Relaxed structures: monolayer ZrSe2 on VN(100)

The learned potential PET-MAD placed the sheet on the contact. DFT then relaxed the sheet and the contact's outer planes.

The sheet on a slab of the contact (N75Se20V75Zr10), relaxed in r2SCAN+rVV10:
180
Lattice="0 6.5685 0 -18.9615 0 0 0 0 28.4866" pbc="T T F"
N -14.537 0.657 7.051
N -8.217 0.657 7.051
N -1.896 0.657 7.051
N -18.329 1.971 7.051
N -12.009 1.971 7.051
N -5.689 1.971 7.051
N -15.801 3.284 7.051
N -9.481 3.284 7.051
N -3.16 3.284 7.051
N -13.273 4.598 7.051
N -6.953 4.598 7.051
N -0.632 4.598 7.051
N -17.065 5.912 7.051
N -10.745 5.912 7.051
N -4.424 5.912 7.051
V -12.641 0 7.325
V -6.321 0 7.325
V 0 0 7.325
V -16.433 1.314 7.325
V -10.113 1.314 7.325
V -3.792 1.314 7.325
V -13.905 2.627 7.325
V -7.585 2.627 7.325
V -1.264 2.627 7.325
V -17.697 3.941 7.325
V -11.377 3.941 7.325
V -5.056 3.941 7.325
V -15.169 5.255 7.325
V -8.849 5.255 7.325
V -2.528 5.255 7.325
N -12.641 0 9.247
N -6.321 0 9.247
N 0 0 9.247
V -14.537 0.657 9.157
V -8.217 0.657 9.157
V -1.896 0.657 9.157
N -16.433 1.314 9.247
N -10.113 1.314 9.247
N -3.792 1.314 9.247
V -18.329 1.971 9.157
V -12.009 1.971 9.157
V -5.689 1.971 9.157
N -13.905 2.627 9.247
N -7.585 2.627 9.247
N -1.264 2.627 9.247
V -15.801 3.284 9.157
V -9.481 3.284 9.157
V -3.16 3.284 9.157
N -17.697 3.941 9.247
N -11.377 3.941 9.247
N -5.056 3.941 9.247
V -13.273 4.598 9.157
V -6.953 4.598 9.157
V -0.632 4.598 9.157
N -15.169 5.255 9.247
N -8.849 5.255 9.247
N -2.528 5.255 9.247
V -17.065 5.912 9.157
V -10.745 5.912 9.157
V -4.424 5.912 9.157
N -14.537 0.657 11.249
N -8.217 0.657 11.249
N -1.896 0.657 11.249
N -18.329 1.971 11.249
N -12.009 1.971 11.249
N -5.689 1.971 11.249
N -15.801 3.284 11.249
N -9.481 3.284 11.249
N -3.16 3.284 11.249
N -13.273 4.598 11.249
N -6.953 4.598 11.249
N -0.632 4.598 11.249
N -17.065 5.912 11.249
N -10.745 5.912 11.249
N -4.424 5.912 11.249
V -12.641 0 11.332
V -6.321 0 11.332
V 0 0 11.332
V -16.433 1.314 11.332
V -10.113 1.314 11.332
V -3.792 1.314 11.332
V -13.905 2.627 11.332
V -7.585 2.627 11.332
V -1.264 2.627 11.332
V -17.697 3.941 11.332
V -11.377 3.941 11.332
V -5.056 3.941 11.332
V -15.169 5.255 11.332
V -8.849 5.255 11.332
V -2.528 5.255 11.332
N -12.641 0 13.331
N -6.321 0 13.331
N 0 0 13.331
V -14.537 0.657 13.33
V -8.217 0.657 13.33
V -1.896 0.657 13.33
N -16.433 1.314 13.331
N -10.113 1.314 13.331
N -3.792 1.314 13.331
V -18.329 1.971 13.33
V -12.009 1.971 13.33
V -5.689 1.971 13.33
N -13.905 2.627 13.331
N -7.585 2.627 13.331
N -1.264 2.627 13.331
V -15.801 3.284 13.33
V -9.481 3.284 13.33
V -3.16 3.284 13.33
N -17.697 3.941 13.331
N -11.377 3.941 13.331
N -5.056 3.941 13.331
V -13.273 4.598 13.33
V -6.953 4.598 13.33
V -0.632 4.598 13.33
N -15.169 5.255 13.331
N -8.849 5.255 13.331
N -2.528 5.255 13.331
V -17.065 5.912 13.33
V -10.745 5.912 13.33
V -4.424 5.912 13.33
V -3.802 1.441 15.222
V -9.979 1.471 15.24
V -7.667 2.59 15.216
V -17.688 3.91 15.206
V -5.034 3.987 15.208
V -11.367 4.078 15.223
V -8.835 5.238 15.221
V -6.366 6.526 15.225
V -12.652 6.566 15.201
V -16.504 1.495 15.283
V -13.841 2.482 15.262
V -1.142 2.68 15.308
V -2.744 5.163 15.279
V -15.025 5.396 15.308
V -0.031 6.329 15.273
N -1.911 0.625 15.363
N -14.554 0.703 15.447
N -18.343 1.946 15.419
N -11.955 1.963 15.374
N -5.715 1.972 15.359
N -15.758 3.323 15.383
N -13.245 4.585 15.424
N -6.95 4.554 15.404
N -0.678 4.561 15.422
N -17.063 5.901 15.375
N -10.727 5.971 15.364
N -4.487 5.976 15.415
N -8.213 0.629 15.451
N -3.16 3.254 15.453
N -9.502 3.375 15.452
Se -16.693 2.132 18.15
Se -12.973 2.198 18.228
Se -1.49 2.271 18.157
Se -18.628 5.541 18.167
Se -14.819 5.458 18.152
Se -3.372 5.492 18.211
Se -9.114 2.184 18.299
Se -5.335 2.246 18.307
Se -11.039 5.434 18.294
Se -7.227 5.542 18.318
Zr -16.727 4.369 19.72
Zr -18.59 1.117 19.796
Zr -14.846 1.068 19.816
Zr -11.057 1.087 19.828
Zr -3.383 1.162 19.784
Zr -12.959 4.354 19.849
Zr -1.5 4.429 19.834
Zr -7.213 1.133 19.934
Zr -9.135 4.397 19.89
Zr -5.294 4.435 19.857
Se -18.574 3.301 21.344
Se -14.882 3.274 21.348
Se -16.73 6.528 21.339
Se -9.155 0.026 21.432
Se -5.252 0.051 21.403
Se -1.519 0.052 21.368
Se -11.054 3.271 21.404
Se -7.201 3.345 21.441
Se -3.385 3.317 21.384
Se -12.958 6.561 21.383

The sheet on a slab of the contact (N90Se20V90Zr10), relaxed in r2SCAN+rVV10:
210
Lattice="0 6.5685 0 -18.9615 0 0 0 0 30.6773" pbc="T T F"
N -12.641 0 6.984
N -6.321 0 6.984
N 0 0 6.984
N -16.433 1.314 6.984
N -10.113 1.314 6.984
N -3.792 1.314 6.984
N -13.905 2.627 6.984
N -7.585 2.627 6.984
N -1.264 2.627 6.984
N -17.697 3.941 6.984
N -11.377 3.941 6.984
N -5.056 3.941 6.984
N -15.169 5.255 6.984
N -8.849 5.255 6.984
N -2.528 5.255 6.984
V -14.537 0.657 7.262
V -8.217 0.657 7.262
V -1.896 0.657 7.262
V -18.329 1.971 7.262
V -12.009 1.971 7.262
V -5.689 1.971 7.262
V -15.801 3.284 7.262
V -9.481 3.284 7.262
V -3.16 3.284 7.262
V -13.273 4.598 7.262
V -6.953 4.598 7.262
V -0.632 4.598 7.262
V -17.065 5.912 7.262
V -10.745 5.912 7.262
V -4.424 5.912 7.262
V -12.641 0 9.072
V -6.321 0 9.072
V 0 0 9.072
V -16.433 1.314 9.072
V -10.113 1.314 9.072
V -3.792 1.314 9.072
V -13.905 2.627 9.072
V -7.585 2.627 9.072
V -1.264 2.627 9.072
V -17.697 3.941 9.072
V -11.377 3.941 9.072
V -5.056 3.941 9.072
V -15.169 5.255 9.072
V -8.849 5.255 9.072
V -2.528 5.255 9.072
N -14.537 0.657 9.202
N -8.217 0.657 9.202
N -1.896 0.657 9.202
N -18.329 1.971 9.202
N -12.009 1.971 9.202
N -5.689 1.971 9.202
N -15.801 3.284 9.202
N -9.481 3.284 9.202
N -3.16 3.284 9.202
N -13.273 4.598 9.202
N -6.953 4.598 9.202
N -0.632 4.598 9.202
N -17.065 5.912 9.202
N -10.745 5.912 9.202
N -4.424 5.912 9.202
N -12.641 0 11.2
N -6.321 0 11.2
N 0 0 11.2
N -16.433 1.314 11.2
N -10.113 1.314 11.2
N -3.792 1.314 11.2
N -13.905 2.627 11.2
N -7.585 2.627 11.2
N -1.264 2.627 11.2
N -17.697 3.941 11.2
N -11.377 3.941 11.2
N -5.056 3.941 11.2
N -15.169 5.255 11.2
N -8.849 5.255 11.2
N -2.528 5.255 11.2
V -14.537 0.657 11.391
V -8.217 0.657 11.391
V -1.896 0.657 11.391
V -18.329 1.971 11.391
V -12.009 1.971 11.391
V -5.689 1.971 11.391
V -15.801 3.284 11.391
V -9.481 3.284 11.391
V -3.16 3.284 11.391
V -13.273 4.598 11.391
V -6.953 4.598 11.391
V -0.632 4.598 11.391
V -17.065 5.912 11.391
V -10.745 5.912 11.391
V -4.424 5.912 11.391
V -12.641 0 13.223
V -6.321 0 13.223
V 0 0 13.223
V -16.433 1.314 13.223
V -10.113 1.314 13.223
V -3.792 1.314 13.223
V -13.905 2.627 13.223
V -7.585 2.627 13.223
V -1.264 2.627 13.223
V -17.697 3.941 13.223
V -11.377 3.941 13.223
V -5.056 3.941 13.223
V -15.169 5.255 13.223
V -8.849 5.255 13.223
V -2.528 5.255 13.223
N -14.537 0.657 13.396
N -8.217 0.657 13.396
N -1.896 0.657 13.396
N -18.329 1.971 13.396
N -12.009 1.971 13.396
N -5.689 1.971 13.396
N -15.801 3.284 13.396
N -9.481 3.284 13.396
N -3.16 3.284 13.396
N -13.273 4.598 13.396
N -6.953 4.598 13.396
N -0.632 4.598 13.396
N -17.065 5.912 13.396
N -10.745 5.912 13.396
N -4.424 5.912 13.396
N -12.641 0 15.401
N -6.321 0 15.401
N 0 0 15.401
N -16.433 1.314 15.401
N -10.113 1.314 15.401
N -3.792 1.314 15.401
N -13.905 2.627 15.401
N -7.585 2.627 15.401
N -1.264 2.627 15.401
N -17.697 3.941 15.401
N -11.377 3.941 15.401
N -5.056 3.941 15.401
N -15.169 5.255 15.401
N -8.849 5.255 15.401
N -2.528 5.255 15.401
V -14.537 0.657 15.54
V -8.217 0.657 15.54
V -1.896 0.657 15.54
V -18.329 1.971 15.54
V -12.009 1.971 15.54
V -5.689 1.971 15.54
V -15.801 3.284 15.54
V -9.481 3.284 15.54
V -3.16 3.284 15.54
V -13.273 4.598 15.54
V -6.953 4.598 15.54
V -0.632 4.598 15.54
V -17.065 5.912 15.54
V -10.745 5.912 15.54
V -4.424 5.912 15.54
V -6.318 0.015 17.349
V -10.124 1.233 17.342
V -16.428 1.372 17.349
V -2.474 5.306 17.344
V -12.445 0.078 17.416
V -3.822 1.219 17.355
V -14.035 2.579 17.422
V -7.46 2.715 17.366
V -1.312 2.71 17.367
V -17.681 3.794 17.412
V -11.313 3.825 17.365
V -5.167 3.85 17.358
V -8.802 5.361 17.366
V -15.177 5.472 17.384
V -0.15 6.455 17.415
N -18.368 1.901 17.542
N -9.419 3.266 17.496
N -3.207 3.303 17.496
N -13.264 4.624 17.476
N -4.423 5.841 17.525
N -17.104 5.926 17.505
N -14.492 0.679 17.587
N -8.201 0.733 17.55
N -1.94 0.709 17.592
N -5.661 1.905 17.613
N -12.002 2.009 17.592
N -15.81 3.344 17.578
N -0.621 4.536 17.611
N -6.964 4.67 17.608
N -10.686 5.834 17.593
Se -13.921 3.095 20.267
Se -17.719 3.23 20.302
Se -15.832 6.408 20.303
Se -12.075 6.444 20.306
Se -0.598 6.474 20.326
Se -10.191 3.146 20.394
Se -6.347 3.191 20.43
Se -2.53 3.186 20.413
Se -8.255 6.406 20.427
Se -4.461 6.513 20.453
Zr -15.822 2.042 21.872
Zr -0.615 2.108 21.947
Zr -13.956 5.305 21.892
Zr -12.08 2.028 21.967
Zr -8.281 2.069 21.976
Zr -4.431 2.113 22.041
Zr -10.184 5.328 21.967
Zr -17.695 5.364 21.971
Zr -6.356 5.379 22.044
Zr -2.515 5.402 21.954
Se -13.977 0.923 23.471
Se -17.692 0.996 23.491
Se -10.176 0.955 23.521
Se -2.496 1.003 23.533
Se -15.813 4.213 23.472
Se -12.089 4.238 23.496
Se -8.281 4.252 23.546
Se -0.632 4.284 23.518
Se -6.365 1.013 23.565
Se -4.409 4.311 23.559
